Relaxed structures from a DFT study of C on Si's site at the Lomer edge dislocation in Si (Fd-3m)

They can include metastable forms and reference structures, such as a clean host or a free molecule. Learned potentials proposed many of the starting structures, and made any amorphous part.

The defect in the dipole's cell (CSi559), relaxed in r2SCAN:
560
Lattice="19.118 -19.3038 -1.9265 19.1181 19.3038 1.9234 0 0 15.3992" pbc="T T T"
Si 19.562 -6.4 -0.28
Si 17.837 -10.236 -0.054
Si 17.64 -4.899 -0.061
Si 21.353 -4.881 -0.057
Si 19.197 -17.244 -0.002
Si 21.212 -15.859 -0.004
Si 17.39 -15.834 -0.004
Si 19.622 -11.726 0
Si 23.426 -11.68 -0.033
Si 15.936 -11.622 -0.034
Si 12.134 -11.549 -0.004
Si 25.429 -10.36 -0.007
Si 10.199 -10.29 -0.002
Si 14.06 -10.285 -0.005
Si 21.49 -10.271 -0.048
Si 8.276 -6.472 -0.001
Si 12.12 -6.473 -0.003
Si 15.827 -6.309 -0.007
Si 23.392 -6.161 -0.007
Si 27.343 -6.034 -0.004
Si 31.27 -6.034 -0.003
Si 10.197 -5.24 -0.003
Si 6.492 -5.022 -0.002
Si 13.9 -5.023 -0.002
Si 25.286 -4.739 -0.005
Si 33.333 -4.739 -0.003
Si 29.308 -4.571 -0.004
Si 9.003 -1.24 -0.001
Si 11.386 -1.246 -0.001
Si 5.408 -0.763 0
Si 14.985 -0.779 -0.002
Si 1.538 -0.706 0
Si 18.849 -0.72 -0.005
Si 22.72 -0.675 -0.004
Si 35.903 -0.663 -0.003
Si 26.667 -0.543 -0.002
Si 31.962 -0.539 -0.003
Si 19.63 -7.569 1.831
Si 18.848 -18.588 1.922
Si 17.579 -14.476 1.92
Si 21.39 -14.485 1.919
Si 19.527 -13.099 1.921
Si 23.372 -13.1 1.903
Si 15.853 -12.952 1.899
Si 10.195 -9.011 1.924
Si 14.054 -9.005 1.923
Si 17.791 -8.985 1.92
Si 21.543 -8.957 1.92
Si 25.442 -8.93 1.921
Si 29.308 -8.925 1.922
Si 8.263 -7.746 1.924
Si 12.128 -7.746 1.924
Si 15.901 -7.623 1.918
Si 23.461 -7.568 1.917
Si 27.371 -7.481 1.922
Si 10.197 -3.993 1.923
Si 6.585 -3.72 1.923
Si 13.807 -3.726 1.924
Si 17.428 -3.52 1.882
Si 21.181 -3.493 1.89
Si 25.157 -3.346 1.919
Si 33.46 -3.34 1.922
Si 29.309 -3.11 1.922
Si 8.508 -2.476 1.923
Si 11.887 -2.479 1.924
Si 4.986 -2.097 1.924
Si 15.43 -2.133 1.904
Si 19.197 -2.071 1.915
Si 23.03 -2.062 1.899
Si 35.567 -2.017 1.922
Si 27.053 -1.896 1.921
Si 31.566 -1.891 1.922
Si 7.933 1.902 1.924
Si 12.451 1.889 1.924
Si 3.934 2.027 1.923
Si 16.452 2.015 1.923
Si 20.308 2.046 1.922
Si 24.103 2.093 1.923
Si 34.521 2.107 1.921
Si 27.626 2.48 1.922
Si 31.006 2.487 1.923
Si 10.192 3.11 1.924
Si 14.344 3.339 1.924
Si 6.037 3.353 1.922
Si 18.291 3.432 1.923
Si 22.116 3.455 1.923
Si 25.7 3.717 1.924
Si 32.929 3.735 1.921
Si 29.313 3.997 1.923
Si 8.243 7.49 1.921
Si 12.123 7.484 1.923
Si 16.034 7.569 1.924
Si 19.879 7.561 1.924
Si 23.614 7.621 1.923
Si 27.383 7.747 1.923
Si 10.183 8.929 1.923
Si 14.052 8.934 1.924
Si 17.953 8.955 1.924
Si 21.724 8.983 1.923
Si 25.458 9.01 1.923
Si 23.682 12.995 1.922
Si 16.108 13.138 1.924
Si 19.975 13.109 1.923
Si 18.11 14.498 1.923
Si 21.927 14.488 1.923
Si 19.197 -17.241 3.846
Si 21.214 -15.858 3.844
Si 17.387 -15.834 3.845
Si 15.898 -11.672 3.846
Si 19.627 -11.738 3.849
Si 23.464 -11.725 3.847
Si 12.128 -11.552 3.848
Si 25.445 -10.365 3.846
Si 10.193 -10.291 3.848
Si 14.052 -10.289 3.847
Si 17.787 -10.314 3.849
Si 21.547 -10.342 3.848
Si 8.273 -6.471 3.849
Si 12.114 -6.472 3.849
Si 15.829 -6.314 3.845
Si 19.531 -6.206 3.803
Si 23.394 -6.17 3.845
Si 27.348 -6.034 3.847
Si 31.273 -6.034 3.847
Si 10.194 -5.237 3.849
Si 6.49 -5.02 3.849
Si 13.9 -5.027 3.848
Si 17.587 -4.827 3.839
Si 21.389 -4.818 3.842
Si 25.285 -4.741 3.846
Si 33.335 -4.737 3.848
Si 29.311 -4.57 3.847
Si 9.004 -1.24 3.848
Si 11.387 -1.247 3.849
Si 5.408 -0.763 3.849
Si 14.996 -0.79 3.836
Si 1.538 -0.706 3.849
Si 18.847 -0.726 3.843
Si 22.708 -0.699 3.834
Si 35.902 -0.663 3.846
Si 26.664 -0.547 3.846
Si 31.962 -0.539 3.846
Si 7.543 0.548 3.848
Si 12.854 0.533 3.844
Si 3.602 0.672 3.848
Si 16.788 0.659 3.845
Si 20.655 0.696 3.843
Si 24.518 0.743 3.839
Si 34.097 0.772 3.845
Si 28.123 1.244 3.846
Si 30.507 1.252 3.847
Si 10.189 4.573 3.848
Si 14.217 4.737 3.849
Si 6.151 4.764 3.838
Si 18.111 4.802 3.849
Si 21.928 4.81 3.849
Si 33.039 5.053 3.834
Si 29.318 5.244 3.846
Si 8.224 6.041 3.846
Si 12.152 6.035 3.848
Si 16.109 6.165 3.849
Si 19.976 6.191 3.849
Si 23.681 6.306 3.848
Si 27.391 6.47 3.848
Si 31.239 6.481 3.844
Si 17.954 10.347 3.849
Si 21.723 10.32 3.848
Si 25.457 10.294 3.848
Si 14.055 10.37 3.849
Si 16.035 11.735 3.849
Si 19.878 11.741 3.848
Si 23.613 11.682 3.848
Si 12.128 11.822 3.849
Si 22.116 15.845 3.848
Si 18.29 15.87 3.848
Si 20.307 17.253 3.848
Si 25.608 5.016 3.85
Si 18.848 -18.584 5.773
Si 17.578 -14.482 5.773
Si 21.394 -14.492 5.773
Si 19.53 -13.105 5.773
Si 23.393 -13.129 5.772
Si 15.829 -12.985 5.773
Si 10.193 -9.012 5.774
Si 14.05 -9.007 5.773
Si 17.784 -8.981 5.773
Si 21.547 -8.952 5.772
Si 25.447 -8.932 5.772
Si 29.311 -8.926 5.772
Si 8.261 -7.746 5.774
Si 12.124 -7.747 5.774
Si 15.894 -7.622 5.773
Si 19.625 -7.561 5.773
Si 23.467 -7.569 5.772
Si 27.374 -7.481 5.772
Si 10.193 -3.99 5.775
Si 6.584 -3.718 5.774
Si 13.807 -3.727 5.774
Si 17.396 -3.475 5.773
Si 21.208 -3.451 5.773
Si 25.16 -3.345 5.772
Si 33.461 -3.338 5.773
Si 29.311 -3.108 5.772
Si 8.506 -2.472 5.774
Si 11.885 -2.48 5.774
Si 4.985 -2.095 5.775
Si 15.411 -2.111 5.773
Si 19.198 -2.062 5.773
Si 23.049 -2.034 5.773
Si 35.568 -2.015 5.772
Si 27.055 -1.895 5.773
Si 31.567 -1.889 5.773
Si 7.931 1.904 5.769
Si 12.458 1.883 5.773
Si 3.934 2.028 5.772
Si 16.451 2.01 5.773
Si 20.307 2.039 5.773
Si 24.095 2.074 5.773
Si 34.52 2.107 5.77
Si 27.627 2.478 5.771
Si 31.01 2.493 5.766
Si 10.193 3.108 5.772
Si 14.346 3.337 5.773
Si 6.034 3.358 5.766
Si 18.291 3.428 5.773
Si 22.115 3.449 5.773
Si 25.693 3.704 5.772
Si 32.934 3.743 5.761
Si 29.312 3.998 5.77
Si 8.254 7.486 5.773
Si 12.129 7.483 5.774
Si 16.036 7.568 5.774
Si 19.879 7.56 5.773
Si 23.612 7.62 5.772
Si 27.38 7.746 5.772
Si 10.192 8.928 5.773
Si 14.056 8.934 5.774
Si 17.954 8.955 5.774
Si 21.723 8.983 5.773
Si 25.455 9.009 5.772
Si 23.68 12.996 5.773
Si 16.109 13.138 5.774
Si 19.974 13.11 5.774
Si 18.11 14.5 5.774
Si 21.927 14.489 5.773
Si 19.197 -17.241 7.7
Si 21.214 -15.858 7.701
Si 17.388 -15.834 7.7
Si 15.898 -11.672 7.7
Si 19.627 -11.738 7.696
Si 23.464 -11.725 7.698
Si 12.128 -11.552 7.699
Si 25.445 -10.365 7.698
Si 10.192 -10.293 7.698
Si 14.052 -10.289 7.699
Si 17.787 -10.314 7.697
Si 21.547 -10.342 7.696
Si 8.273 -6.471 7.699
Si 12.114 -6.472 7.698
Si 15.829 -6.314 7.701
Si 19.531 -6.206 7.743
Si 23.394 -6.17 7.7
Si 27.348 -6.034 7.698
Si 31.273 -6.034 7.697
Si 10.194 -5.237 7.699
Si 6.49 -5.02 7.699
Si 13.9 -5.027 7.699
Si 17.587 -4.827 7.707
Si 21.389 -4.818 7.704
Si 25.285 -4.742 7.699
Si 33.335 -4.737 7.697
Si 29.311 -4.57 7.697
Si 9.002 -1.235 7.699
Si 11.386 -1.246 7.699
Si 5.408 -0.761 7.699
Si 14.996 -0.79 7.71
Si 1.538 -0.703 7.7
Si 18.848 -0.726 7.703
Si 22.71 -0.698 7.711
Si 35.902 -0.659 7.697
Si 26.669 -0.544 7.698
Si 31.961 -0.536 7.697
Si 12.854 0.534 7.703
Si 7.539 0.555 7.699
Si 3.602 0.675 7.699
Si 16.788 0.659 7.701
Si 20.656 0.696 7.702
Si 24.52 0.744 7.706
Si 34.095 0.775 7.696
Si 28.129 1.248 7.697
Si 30.515 1.262 7.698
Si 10.192 4.571 7.698
Si 6.165 4.747 7.698
Si 14.218 4.737 7.698
Si 18.112 4.802 7.697
Si 21.927 4.81 7.697
Si 25.606 5.015 7.694
Si 33.02 5.031 7.696
Si 29.314 5.242 7.696
Si 8.23 6.038 7.698
Si 12.155 6.034 7.698
Si 16.11 6.164 7.698
Si 19.975 6.191 7.697
Si 23.679 6.305 7.696
Si 27.388 6.468 7.695
Si 31.235 6.477 7.696
Si 17.954 10.347 7.699
Si 21.723 10.32 7.698
Si 25.456 10.294 7.697
Si 14.056 10.37 7.699
Si 16.036 11.735 7.699
Si 19.878 11.742 7.698
Si 23.612 11.682 7.698
Si 12.13 11.822 7.699
Si 22.116 15.846 7.698
Si 18.29 15.871 7.699
Si 20.307 17.255 7.698
Si 18.848 -18.588 9.624
Si 17.579 -14.476 9.625
Si 21.391 -14.485 9.626
Si 19.527 -13.099 9.624
Si 23.372 -13.099 9.642
Si 15.853 -12.952 9.648
Si 10.195 -9.012 9.623
Si 14.054 -9.005 9.624
Si 17.79 -8.985 9.625
Si 21.544 -8.957 9.624
Si 25.442 -8.93 9.624
Si 29.308 -8.925 9.622
Si 8.262 -7.747 9.624
Si 12.127 -7.747 9.623
Si 15.901 -7.623 9.628
Si 23.461 -7.568 9.628
Si 27.371 -7.481 9.623
Si 10.196 -3.991 9.624
Si 6.585 -3.718 9.624
Si 13.806 -3.726 9.623
Si 25.157 -3.346 9.625
Si 33.46 -3.338 9.622
Si 29.309 -3.109 9.623
Si 8.507 -2.474 9.623
Si 11.886 -2.478 9.623
Si 4.986 -2.096 9.624
Si 15.43 -2.133 9.642
Si 19.197 -2.07 9.631
Si 23.03 -2.062 9.645
Si 35.567 -2.015 9.621
Si 27.054 -1.896 9.623
Si 31.566 -1.889 9.622
Si 7.93 1.906 9.628
Si 12.451 1.89 9.624
Si 3.934 2.028 9.626
Si 16.452 2.015 9.624
Si 20.308 2.047 9.624
Si 24.104 2.093 9.623
Si 34.52 2.108 9.623
Si 27.628 2.481 9.622
Si 31.011 2.494 9.628
Si 10.191 3.111 9.625
Si 14.344 3.339 9.624
Si 6.033 3.359 9.631
Si 18.291 3.432 9.624
Si 22.117 3.455 9.624
Si 25.701 3.718 9.622
Si 32.935 3.743 9.632
Si 29.314 3.999 9.623
Si 8.254 7.486 9.624
Si 12.129 7.483 9.624
Si 16.036 7.568 9.623
Si 19.879 7.56 9.622
Si 23.612 7.62 9.621
Si 27.379 7.744 9.621
Si 10.192 8.928 9.624
Si 14.056 8.934 9.624
Si 17.954 8.955 9.623
Si 21.723 8.983 9.622
Si 25.455 9.009 9.622
Si 23.681 12.996 9.622
Si 16.109 13.138 9.624
Si 19.975 13.11 9.623
Si 18.111 14.499 9.623
Si 21.927 14.489 9.623
Si 19.63 -7.57 9.715
Si 17.427 -3.519 9.664
Si 21.181 -3.493 9.656
Si 19.197 -17.244 11.548
Si 21.212 -15.859 11.549
Si 17.39 -15.834 11.549
Si 19.622 -11.726 11.545
Si 8.275 -6.472 11.549
Si 12.12 -6.473 11.549
Si 27.343 -6.034 11.548
Si 31.27 -6.034 11.547
Si 10.197 -5.239 11.549
Si 6.492 -5.021 11.549
Si 13.9 -5.023 11.548
Si 25.286 -4.738 11.549
Si 33.334 -4.738 11.547
Si 29.308 -4.571 11.548
Si 9.003 -1.24 11.548
Si 11.386 -1.245 11.549
Si 5.408 -0.762 11.55
Si 14.985 -0.778 11.548
Si 1.538 -0.706 11.55
Si 22.72 -0.675 11.549
Si 35.903 -0.662 11.547
Si 26.668 -0.543 11.547
Si 31.962 -0.539 11.547
Si 7.542 0.549 11.55
Si 12.847 0.539 11.548
Si 16.786 0.661 11.549
Si 20.656 0.704 11.549
Si 24.529 0.759 11.546
Si 34.097 0.773 11.547
Si 28.126 1.248 11.546
Si 30.508 1.253 11.548
Si 14.216 4.738 11.549
Si 18.111 4.805 11.548
Si 21.929 4.814 11.548
Si 25.61 5.021 11.548
Si 29.318 5.245 11.549
Si 12.152 6.036 11.549
Si 16.108 6.166 11.549
Si 19.976 6.193 11.548
Si 23.682 6.308 11.548
Si 27.393 6.473 11.549
Si 31.239 6.481 11.549
Si 17.954 10.347 11.548
Si 21.723 10.32 11.547
Si 25.457 10.294 11.547
Si 14.055 10.37 11.549
Si 16.035 11.735 11.549
Si 19.878 11.741 11.548
Si 23.613 11.682 11.547
Si 12.128 11.822 11.549
Si 22.116 15.846 11.548
Si 18.29 15.871 11.548
Si 20.307 17.255 11.548
Si 23.426 -11.68 11.578
Si 15.936 -11.622 11.581
Si 12.134 -11.549 11.551
Si 25.429 -10.359 11.552
Si 10.2 -10.289 11.551
Si 14.06 -10.285 11.551
Si 21.49 -10.271 11.592
Si 17.837 -10.236 11.6
Si 15.827 -6.309 11.554
Si 23.392 -6.161 11.551
Si 17.64 -4.899 11.607
Si 21.353 -4.882 11.602
Si 18.849 -0.72 11.551
Si 3.602 0.673 11.55
Si 10.188 4.574 11.55
Si 6.151 4.765 11.56
Si 33.039 5.054 11.56
Si 8.223 6.042 11.552
Si 19.562 -6.401 11.826
Si 18.848 -18.589 13.473
Si 17.581 -14.476 13.472
Si 21.388 -14.486 13.472
Si 19.529 -13.092 13.472
Si 23.383 -13.118 13.472
Si 15.835 -12.973 13.473
Si 10.227 -9.006 13.474
Si 14.121 -9.004 13.473
Si 25.373 -8.927 13.472
Si 29.281 -8.924 13.472
Si 18.045 -8.769 13.472
Si 21.271 -8.756 13.472
Si 8.282 -7.748 13.474
Si 12.176 -7.747 13.473
Si 15.986 -7.615 13.473
C 19.623 -7.572 13.472
Si 23.361 -7.554 13.472
Si 27.328 -7.481 13.472
Si 10.193 -3.992 13.473
Si 6.583 -3.719 13.474
Si 13.804 -3.723 13.473
Si 17.392 -3.483 13.472
Si 21.221 -3.441 13.472
Si 25.165 -3.34 13.472
Si 33.461 -3.339 13.472
Si 29.312 -3.108 13.472
Si 8.505 -2.474 13.473
Si 11.883 -2.479 13.474
Si 4.985 -2.097 13.474
Si 15.409 -2.109 13.473
Si 19.196 -2.068 13.472
Si 23.058 -2.024 13.472
Si 35.568 -2.017 13.471
Si 27.059 -1.892 13.472
Si 31.567 -1.89 13.472
Si 7.933 1.902 13.474
Si 12.451 1.89 13.474
Si 3.934 2.027 13.475
Si 16.451 2.016 13.473
Si 20.307 2.05 13.473
Si 24.103 2.092 13.473
Si 34.522 2.107 13.472
Si 27.626 2.48 13.471
Si 31.007 2.488 13.472
Si 10.191 3.11 13.474
Si 14.343 3.34 13.474
Si 6.037 3.353 13.475
Si 18.29 3.433 13.473
Si 22.117 3.457 13.473
Si 25.7 3.718 13.472
Si 32.93 3.736 13.473
Si 29.313 3.997 13.472
Si 8.243 7.49 13.477
Si 12.123 7.485 13.474
Si 16.034 7.569 13.474
Si 19.878 7.562 13.473
Si 23.614 7.622 13.473
Si 27.384 7.749 13.474
Si 10.182 8.929 13.475
Si 14.052 8.934 13.474
Si 17.953 8.956 13.473
Si 21.724 8.984 13.473
Si 25.458 9.01 13.473
Si 23.682 12.995 13.472
Si 16.108 13.138 13.473
Si 19.975 13.109 13.473
Si 18.11 14.499 13.473
Si 21.927 14.488 13.473
Si 7.542 0.549 15.399
Si 12.847 0.539 15.399
Si 3.602 0.672 15.399
Si 16.786 0.661 15.397
Si 20.656 0.704 15.395
Si 24.528 0.759 15.399
Si 34.097 0.772 15.396
Si 28.125 1.247 15.397
Si 30.509 1.253 15.397
Si 10.19 4.573 15.399
Si 14.216 4.738 15.399
Si 6.159 4.754 15.398
Si 18.111 4.805 15.398
Si 21.928 4.813 15.398
Si 25.608 5.02 15.398
Si 33.025 5.039 15.397
Si 29.314 5.242 15.397
Si 8.226 6.039 15.398
Si 12.152 6.035 15.398
Si 16.108 6.166 15.399
Si 19.975 6.193 15.398
Si 23.68 6.308 15.397
Si 27.391 6.472 15.397
Si 31.235 6.478 15.397
Si 17.952 10.347 15.398
Si 21.727 10.32 15.398
Si 25.469 10.295 15.398
Si 14.045 10.37 15.398
Si 16.03 11.734 15.398
Si 19.879 11.741 15.398
Si 23.62 11.681 15.397
Si 12.111 11.822 15.398
Si 22.116 15.845 15.398
Si 18.29 15.87 15.398
Si 20.307 17.253 15.397
